Relaxed structures: amorphous Zr80Bi20 oxide

A learned potential made each cell by melting and quenching, and DFT then relaxed it at 0 K.

A cell of the glass, with its volume free (Bi6O63Zr27), relaxed in r2SCAN+rVV10:
96
Lattice="10.7861 0 0 0 10.7861 0 0 0 10.7861" pbc="T T T"
O 10.481 9.537 0.088
O 5.603 7.431 0.197
O 10.221 3.596 0.413
O 3.241 5.793 0.719
Zr 4.961 9.347 0.665
O 6.696 10.285 0.876
Bi 1.753 9.229 1.022
O 0.645 7.175 1.181
O 3.996 2.434 1.262
Bi 5.816 3.546 1.266
Bi 1.316 5.067 1.278
O 8.845 6.161 1.32
Zr 9.58 8.092 1.433
O 3.626 10.78 1.361
O 7.328 1.836 1.521
Zr 9.527 2.215 1.692
O 6.576 5.628 2.001
O 0.438 1.211 2.103
O 5.248 8.816 2.75
O 8.229 9.085 2.751
O 0.255 9.212 2.798
Zr 7.077 0.036 2.879
O 9.142 3.723 3.007
Zr 3.577 1.731 3.125
Bi 4.937 6.722 3.15
O 2.77 8.253 3.089
O 5.024 3.333 3.339
Zr 8.272 5.522 3.263
O 8.962 0.902 3.395
O 1.999 3.067 3.38
O 1.451 5.784 3.369
O 9.648 7.067 3.577
O 5.136 0.391 3.673
Zr 0.105 0.247 3.814
Zr 0.97 7.641 3.979
O 2.413 0.168 4.199
O 6.84 6.985 4.291
Zr 3.874 9.476 4.388
O 7.154 4.259 4.672
Zr 1.523 4.31 4.793
Zr 8.364 8.446 4.755
O 7.292 10.261 4.86
O 10.309 9.074 5.219
O 3.801 2.171 5.264
Zr 5.145 3.708 5.344
O 10.237 4.405 5.306
O 3.426 5.088 5.353
O 4.645 7.598 5.36
O 0.375 1.238 5.497
Bi 8.66 2.941 5.452
O 2.192 8.486 5.518
O 0.954 6.413 6.003
O 8.459 6.633 5.994
Zr 2.28 1.293 6.317
O 1.692 3.26 6.526
O 4.204 10.238 6.516
Zr 3.11 6.76 6.629
Zr 6.4 6.901 6.615
O 6.171 2.533 6.659
Bi 6.344 0.115 6.787
O 7.334 8.755 6.759
O 5.643 5.057 6.954
Zr 9.944 5.668 6.978
Zr 0.554 8.775 7.006
O 8.516 4.166 7.406
O 1.678 10.433 7.497
O 4.598 7.637 7.927
O 10.087 7.468 7.976
O 9.935 9.972 8.046
O 2.076 7.953 8.089
O 3.143 1.9 8.197
O 2.988 5.391 8.303
Zr 6.535 3.754 8.437
Zr 3.366 9.55 8.446
Zr 1.88 3.646 8.522
O 7.33 6.757 8.535
O 0.263 2.08 8.625
O 7.868 2.116 8.642
O 0.075 4.729 8.611
Zr 8.416 8.549 8.621
O 7.319 10.226 8.912
Zr 9.519 3.272 9.34
Zr 0.061 0.246 9.459
O 4.765 10.552 9.625
O 5.522 5.081 9.812
Zr 4.036 6.45 9.822
O 2.043 0.006 9.946
O 5.596 2.311 9.853
O 7.858 4.357 10.024
Zr 7.153 0.948 10.188
Zr 3.526 1.495 10.294
O 3.383 8.437 10.307
O 2.262 3.106 10.367
O 9.265 1.241 10.54
O 8.306 8.052 10.571
Zr 7.272 6.246 10.687

A cell of the glass, with its volume free (Bi8O66Zr27), relaxed in r2SCAN+rVV10:
101
Lattice="11.0993 0 0 0 11.0993 0 0 0 11.0993" pbc="T T T"
Bi 10.509 10.629 0.138
O 9.962 2.377 0.18
O 1.187 0.735 0.448
O 9.079 6.175 0.405
O 3.86 8.011 0.407
Zr 0.813 2.786 0.462
O 5.379 2.528 0.71
O 3.746 5.369 0.726
O 5.768 10.512 0.832
O 8.07 0.789 1.169
Zr 2.1 8.741 1.434
O 7.915 3.697 1.513
O 6.533 6.334 1.531
O 0.338 7.443 1.551
O 3.179 10.445 1.637
O 2.431 2.73 1.761
Zr 9.077 2.189 2.165
Zr 4.661 6.634 2.152
Zr 4.38 3.088 2.328
O 0.044 1.946 2.425
Zr 8.437 5.518 2.362
O 0.69 9.982 2.399
Zr 1.849 0.799 2.559
O 10.175 4.501 2.841
Zr 4.985 10.536 2.781
Bi 1.068 5.501 2.93
O 2.829 7.543 2.914
O 8.859 7.484 2.906
O 5.332 8.632 2.994
O 4.252 4.871 3.247
O 3.934 1.289 3.309
Zr 10.493 8.687 3.417
O 5.833 2.979 3.862
O 9.017 9.889 3.943
O 8.818 1.755 4.116
O 7.424 5.467 4.091
O 6.281 0.106 4.247
O 0.1 6.887 4.247
O 5.215 6.721 4.333
O 3.36 9.987 4.318
O 1.288 0.991 4.553
O 1.494 4.213 4.599
Bi 7.238 7.741 4.574
Bi 10.886 2.846 5.004
Zr 5.673 4.791 4.952
Zr 3.803 8.083 4.959
O 0.468 9.339 5.109
Zr 8.211 0.127 5.191
Zr 5.293 1.674 5.393
O 2.529 6.55 5.454
Zr 2.043 10.672 5.723
O 3.953 3.292 5.793
Zr 0.691 7.488 6.128
O 9.173 4.081 6.226
Zr 2.554 4.655 6.303
O 5.279 8.549 6.256
O 6.38 3.437 6.404
O 7.028 6.427 6.431
O 9.629 7.48 6.443
O 3.847 0.581 6.501
O 6.938 1.13 6.533
O 9.67 1.317 6.647
O 2.444 8.761 6.674
O 8.339 9.885 6.749
O 4.64 5.574 6.833
O 1.083 3.019 7.036
O 0.73 5.633 7.06
Zr 8.123 2.65 7.34
Zr 8.859 5.793 7.258
O 1.463 0.108 7.665
Zr 5.831 7.51 7.847
O 0.176 8.532 7.965
Zr 9.3 8.942 8.1
Zr 11.04 1.407 8.183
Bi 5.357 4.144 8.289
O 7.55 4.529 8.355
Bi 3.335 1.223 8.532
O 9.957 3.16 8.615
O 7.92 7.366 8.595
O 2.818 4.715 8.664
Zr 0.658 4.471 8.754
Zr 1.99 8.896 8.762
O 3.867 8.017 8.887
O 10.104 5.83 9.007
O 10.119 10.925 9.098
O 6.238 9.011 9.294
O 7.52 2.171 9.424
O 5.469 6.038 9.423
O 5.223 0.506 9.585
O 1.196 2.46 9.555
O 2.985 10.459 9.57
O 1.596 6.922 9.657
Zr 3.485 6.208 10.063
Bi 8.709 3.947 10.328
O 9.489 8.556 10.317
Zr 4.732 9.707 10.338
Zr 10.88 7.013 10.697
O 0.948 9.067 10.711
O 0.536 4.769 10.876
Bi 7.533 7.612 10.855
Zr 6.555 1.223 10.978

A cell of the glass, with its volume free (Bi6O65Zr28), relaxed in r2SCAN+rVV10:
99
Lattice="10.9177 0 0 0 10.9177 0 0 0 10.9177" pbc="T T T"
Zr 1.494 8.947 0.035
O 2.453 7.094 0.062
O 10.692 7.819 0.116
Zr 6.553 3.511 0.201
O 0.386 2.126 0.305
Zr 6.717 7.805 0.251
O 7.383 1.637 0.519
O 4.578 3.941 0.53
O 8.332 9.322 0.571
O 2.514 0.463 0.712
Zr 3.025 2.604 0.735
O 8.419 4.367 0.758
O 2.137 4.523 0.763
Zr 4.103 5.94 0.89
O 6.211 5.86 1.139
O 0.015 10.058 1.193
O 5.38 8.773 1.432
Bi 10.845 4.037 1.569
Zr 4.313 10.507 1.622
Zr 9.678 8.238 1.82
O 2.67 9.176 1.789
O 4.49 1.669 1.92
Bi 8.416 0.487 2.087
Zr 0.807 0.737 2.094
O 7.708 7.473 2.152
O 9.781 6.159 2.33
O 6.57 3.66 2.41
O 1.962 2.449 2.535
Zr 7.74 5.411 2.508
O 6.303 0.003 2.645
O 3.935 6.382 2.813
O 10.227 1.943 2.902
O 0.327 8.059 3.164
Zr 5.756 2.172 3.427
Bi 6.426 8.887 3.533
O 8.644 9.477 3.572
O 7.774 1.796 3.735
O 1.12 4.864 3.804
Bi 2.263 8.834 3.9
O 4.201 10.248 3.916
O 1.13 10.708 3.858
O 4.235 3.625 4.037
Zr 10.773 6.393 4.206
Zr 2.178 3.211 4.427
O 9.233 4.658 4.351
O 6.65 5.731 4.358
Bi 4.505 5.634 4.73
Zr 9.267 2.544 4.817
O 9.139 7.217 5.26
O 2.67 1.443 5.359
O 5.647 1.589 5.414
O 0.355 2.61 5.398
O 9.571 0.607 5.598
O 1.191 7.171 5.679
O 6.798 9.495 5.707
Zr 8.986 9.504 5.699
Zr 4.203 0.168 5.849
Zr 0.793 0.545 5.957
Zr 8.061 5.607 6.01
O 7.84 3.427 6.215
O 2.592 4.267 6.209
O 0.01 9.487 6.282
O 2.476 9.981 6.347
Bi 0.566 5.059 6.838
Zr 6.35 2.401 7.245
O 5.082 4.157 7.284
O 6.873 6.623 7.251
O 4.58 7.503 7.415
Zr 1.428 8.544 7.416
O 4.163 1.608 7.518
Zr 6.306 8.73 7.518
O 9.359 5.473 7.629
O 8.538 8.863 7.584
O 4.848 10.197 7.646
O 7.25 0.714 7.74
O 0.834 1.055 7.895
Zr 3.212 3.381 7.978
O 1.225 6.624 8.221
Zr 5.229 5.911 8.445
O 1.185 3.869 8.543
O 0.225 9.101 8.952
Zr 3.693 0.24 9.131
O 9.17 3.051 9.093
O 3.479 5.024 9.212
O 2.599 9.498 9.277
Zr 10.532 1.724 9.375
O 6.062 2.302 9.368
O 6.809 4.798 9.483
Zr 9.234 8.935 9.537
O 6.843 9.27 9.462
Zr 8.837 5.085 9.55
O 9.197 0.187 9.658
Zr 7.057 0.495 9.718
O 2.987 2.149 9.675
Zr 1.551 5.582 9.93
O 8.337 7.07 10.012
O 5.09 6.993 10.18
O 10.644 5.079 10.528
O 5.039 0.014 10.562

A cell of the glass, with its volume free (Bi8O68Zr28), relaxed in r2SCAN+rVV10:
104
Lattice="11.2 0 0 0 11.2 0 0 0 11.2" pbc="T T T"
O 2.693 4.389 0.142
O 7.005 8.534 0.063
O 1.277 2.375 0.274
Zr 2.692 6.429 0.437
O 4.723 6.568 0.383
Zr 0.355 9.005 0.373
O 8.59 10.328 0.689
O 0.443 10.92 0.928
O 1.887 8.128 1.16
Bi 5.947 1.778 1.263
O 5.857 10.671 1.275
O 3.78 1.431 1.409
O 9.303 1.838 1.39
Bi 5.802 5.155 1.751
Zr 2.577 3.247 1.91
Zr 9.93 0.023 2.012
Zr 9.84 3.961 2.043
O 10.346 8.948 2.102
Zr 7.259 9.191 2.052
O 2.665 5.537 2.327
O 10.437 5.844 2.318
O 4.661 3.546 2.444
O 0.642 3.646 2.56
Bi 3.196 10.897 2.74
O 7.992 7.447 2.931
O 7.934 4.433 2.966
O 1.91 1.319 3.133
Zr 10.06 7.425 3.371
O 8.277 10.456 3.417
O 5.791 9.265 3.49
O 6.573 1.677 3.62
O 5.431 6.52 3.602
O 10.651 0.55 3.856
O 9.818 2.972 3.892
Zr 1.806 5.555 4.146
O 2.547 3.525 4.176
O 0.874 7.394 4.168
Zr 0.572 2.392 4.267
O 4.387 0.406 4.358
Zr 7.233 6.022 4.454
Zr 7.934 2.916 4.619
Zr 6.517 11.051 4.618
Zr 4.679 7.914 4.918
O 2.981 9.251 4.903
Bi 4.419 2.846 5.079
O 10.093 8.714 5.122
O 6.501 4.28 5.181
O 0.338 4.716 5.243
O 9.142 6.312 5.158
O 3.295 6.265 5.307
O 8.2 0.992 5.449
Zr 9.712 10.747 5.364
Zr 1.149 8.654 5.768
O 5.405 9.676 5.825
O 6.728 7.366 5.935
O 0.459 10.571 5.985
O 0.462 2.452 6.292
O 3.063 1.477 6.404
O 7.936 9.791 6.4
Zr 3.795 10.834 6.395
O 5.938 0.866 6.53
O 8.766 3.426 6.467
Zr 9.065 7.657 6.707
O 3.525 3.933 6.844
Zr 10.466 4.2 6.902
O 4.355 7.764 7.102
O 1.635 7.257 7.177
O 9.749 0.312 7.351
O 2.256 9.835 7.384
Zr 3.327 5.861 7.501
Zr 6.24 8.865 7.531
Zr 7.741 0.699 7.571
Zr 1.975 2.694 7.65
O 10.679 8.608 7.595
O 10.126 6.091 7.772
Zr 0.248 10.558 8.147
O 4.655 10.298 8.218
O 1.548 4.826 8.294
O 7.904 7.865 8.432
O 5.009 5.345 8.633
O 1.325 0.946 8.699
O 11.017 3.177 8.737
Zr 0.434 7.055 8.871
Zr 3.247 8.797 8.896
O 7.19 10.365 8.96
O 7.884 2.002 9.088
Bi 5.384 3.013 9.129
O 3.204 2.647 9.355
O 2.836 6.879 9.43
O 5.363 8.251 9.359
O 1.203 9.023 9.568
O 10.138 10.559 9.751
Bi 6.249 6.435 10.008
Zr 8.665 9.209 10.087
Bi 9.744 1.876 10.243
O 5.27 1.035 10.328
Zr 0.873 4.097 10.335
O 10.152 7.91 10.374
Zr 5.574 10.205 10.486
Bi 2.594 0.912 10.578
O 0.771 6.082 10.693
O 3.655 9.748 10.661
O 5.901 3.784 11.034
O 10.171 3.934 11.185

A cell of the glass, with its volume free (Bi6O65Zr28), relaxed in r2SCAN+rVV10:
99
Lattice="10.8641 0 0 0 10.8641 0 0 0 10.8641" pbc="T T T"
O 10.228 0.129 0.007
O 9.141 8.753 0.05
O 0.96 8.424 0.059
Bi 6.944 1.243 0.288
O 3.727 6.882 0.515
Zr 5.309 5.586 0.592
O 4.723 1.617 0.946
Zr 0.245 1.708 1.002
O 9.344 6.165 1.025
O 6.593 7.282 1.049
Zr 8.83 4.181 1.148
O 6.865 3.259 1.154
O 2.213 2.36 1.449
O 3.985 4.111 1.471
Zr 10.448 9.414 1.535
O 9.086 2.004 1.569
O 10.825 3.801 1.582
O 1.19 6.288 1.659
O 1.256 10.845 1.792
Zr 1.898 4.38 2.259
O 4.136 9.882 2.269
Zr 3.146 0.699 2.421
Bi 2.847 7.845 2.474
Zr 5.521 3.108 2.621
O 5.867 5.276 2.594
O 8.944 7.935 2.785
O 9.363 10.433 2.911
Zr 10.407 6.444 2.975
Zr 7.105 6.992 3.022
O 0.562 8.394 3.042
O 8.513 5.215 3.312
O 3.028 5.84 3.339
O 0.216 1.964 3.534
O 5.029 7.561 3.54
O 4.732 1.514 3.595
Zr 9.16 1.473 3.626
O 7.374 2.57 3.682
O 0.553 4.903 3.872
O 2.603 3.335 4.141
O 7.172 8.778 4.243
O 2.752 0.398 4.396
Zr 4.576 5.755 4.535
Bi 5.058 9.551 4.513
Zr 9.082 8.995 4.648
O 5.312 3.821 4.675
O 6.649 6.099 5.042
O 10.199 7.16 4.973
O 2.989 8.551 5.027
Zr 0.648 3.362 5.12
Zr 7.57 4.124 5.063
O 9.118 0.153 5.341
Zr 3.777 2.118 5.334
O 9.423 2.837 5.308
Bi 1.344 9.941 5.273
O 1.836 2.077 6.271
O 3.758 6.149 6.323
O 5.053 0.571 6.495
O 8.538 5.266 6.499
O 5.539 8.332 6.486
O 8.66 8.238 6.609
O 0.44 4.763 6.75
O 7.252 2.894 6.874
Zr 8.998 1.446 6.964
O 4.455 3.108 7.038
Zr 10.357 6.559 6.966
Zr 7.165 6.872 7.003
O 2.437 10.306 7.01
O 1.058 7.955 7.09
Zr 3.079 8.062 7.185
O 7.487 0.317 7.675
O 10.688 0.592 7.763
Zr 5.733 1.782 7.931
O 6.13 5.307 7.861
O 9.68 3.101 7.983
Zr 4.021 4.926 7.996
Zr 6.164 9.623 7.97
Zr 1.808 1.163 8.13
O 2.408 3.667 8.484
Zr 7.966 4.251 8.604
O 8.735 6.325 8.575
O 4.204 9.121 8.57
O 3.054 6.641 8.732
Zr 0.397 4.074 8.946
O 6.922 8.074 8.891
O 0.378 6.103 9.05
O 3.668 1.425 9.182
Bi 10.673 9.602 9.272
O 7.018 2.516 9.441
O 5.77 0.1 9.51
O 1.767 10.472 9.469
O 1.033 2.215 9.949
O 4.609 4.36 9.878
O 9.47 4.026 10.139
Bi 3.765 10.276 10.285
O 7.174 5.227 10.445
Zr 3.189 3.019 10.539
Zr 1.781 6.625 10.458
Zr 8.125 7.124 10.458
O 1.855 4.59 10.806

A cell of the glass, with its volume free (Bi8O68Zr28), relaxed in r2SCAN+rVV10:
104
Lattice="11.1932 0 0 0 11.1932 0 0 0 11.1932" pbc="T T T"
Bi 6.722 1.56 0.124
O 1.364 4.027 0.054
O 1.489 1.112 0.538
O 2.341 6.333 0.515
Zr 0.228 5.666 0.587
O 7.151 10.475 0.638
Zr 10.463 8.86 0.799
O 1.23 9.468 0.829
O 4.574 0.127 0.937
O 9.869 10.789 0.856
O 3.748 8.389 1.413
Zr 5.63 9.356 1.456
O 10.44 1.907 1.649
O 3.185 3.199 1.63
O 4.602 5.444 1.589
Zr 1.166 2.769 1.698
O 10.53 7.061 1.823
O 10.856 4.321 2.071
O 7.883 4.862 2.376
O 6.551 7.675 2.4
Zr 3.306 6.726 2.572
O 7.826 1.708 2.661
Bi 2.382 10.426 2.696
Zr 9.818 0.196 2.827
Zr 9.212 3.374 2.839
O 10.266 9.323 2.827
Bi 4.996 3.588 2.912
O 1.464 5.996 3.015
O 5.64 10.278 3.311
O 0.605 0.211 3.375
O 1.916 8.503 3.494
O 1.519 2.838 3.708
Zr 7.342 6.315 3.692
Zr 0.033 7.691 3.697
Zr 6.693 0.753 4.114
O 3.473 4.648 4.056
O 10.069 1.854 4.221
O 8.37 10.634 4.165
O 5.883 5.019 4.33
O 4.278 7.176 4.286
O 9.145 7.214 4.341
O 4.946 1.86 4.494
O 9.233 4.245 4.697
Zr 1.494 4.678 4.654
O 2.66 0.166 4.932
Zr 0.991 1.414 5.093
O 0.232 6.262 5.207
Bi 4.924 9.149 5.152
O 6.857 8.285 5.426
Zr 8.808 9.109 5.448
O 10.827 8.938 5.52
O 7.644 1.797 5.626
Zr 4.445 5.666 5.707
O 0.291 3.469 5.898
O 7.559 5.903 5.867
O 5.943 11.092 5.941
Zr 9.451 2.586 6.133
Zr 9.597 5.796 6.082
Zr 4.033 1.05 6.206
O 2.529 5.288 6.351
O 10.836 0.938 6.557
O 2.413 2.172 6.67
O 4.741 7.495 6.917
O 8.545 10.401 7.029
Bi 1.26 7.663 7.056
O 8.932 7.528 7.218
O 5.574 5.12 7.331
O 9.32 4.298 7.434
Zr 6.838 6.974 7.386
O 3.837 10.427 7.357
Zr 7.119 0.751 7.459
O 5.337 2.03 7.593
O 11.192 6.11 7.814
O 8.634 1.947 7.976
Bi 1.323 3.715 8.001
Zr 10.516 10.654 7.993
O 11.043 8.731 8.321
O 6.442 8.927 8.366
Zr 4.359 8.951 8.484
Zr 5.257 3.742 8.792
O 2.66 7.741 8.868
O 3.198 3.961 9.109
Zr 9.832 7.067 9.146
O 7.736 6.39 9.155
O 0.634 0.13 9.309
O 6.563 0.34 9.441
O 10.91 2.693 9.431
Zr 9.04 3.556 9.38
O 9.276 10.871 9.55
O 7.019 3.633 9.766
Zr 7.527 9.711 10.002
O 4.972 5.517 10.122
O 3.627 9.697 10.208
O 9.955 5.294 10.345
Bi 3.34 0.765 10.546
O 0.279 7.468 10.594
O 9.001 8.357 10.574
Zr 10.631 1.019 10.714
O 4.704 2.727 10.686
O 8.823 2.107 10.825
Zr 2.332 8.219 10.864
O 6.099 8.277 10.87
Zr 3.447 4.451 11.187
Bi 6.681 6.209 11.169
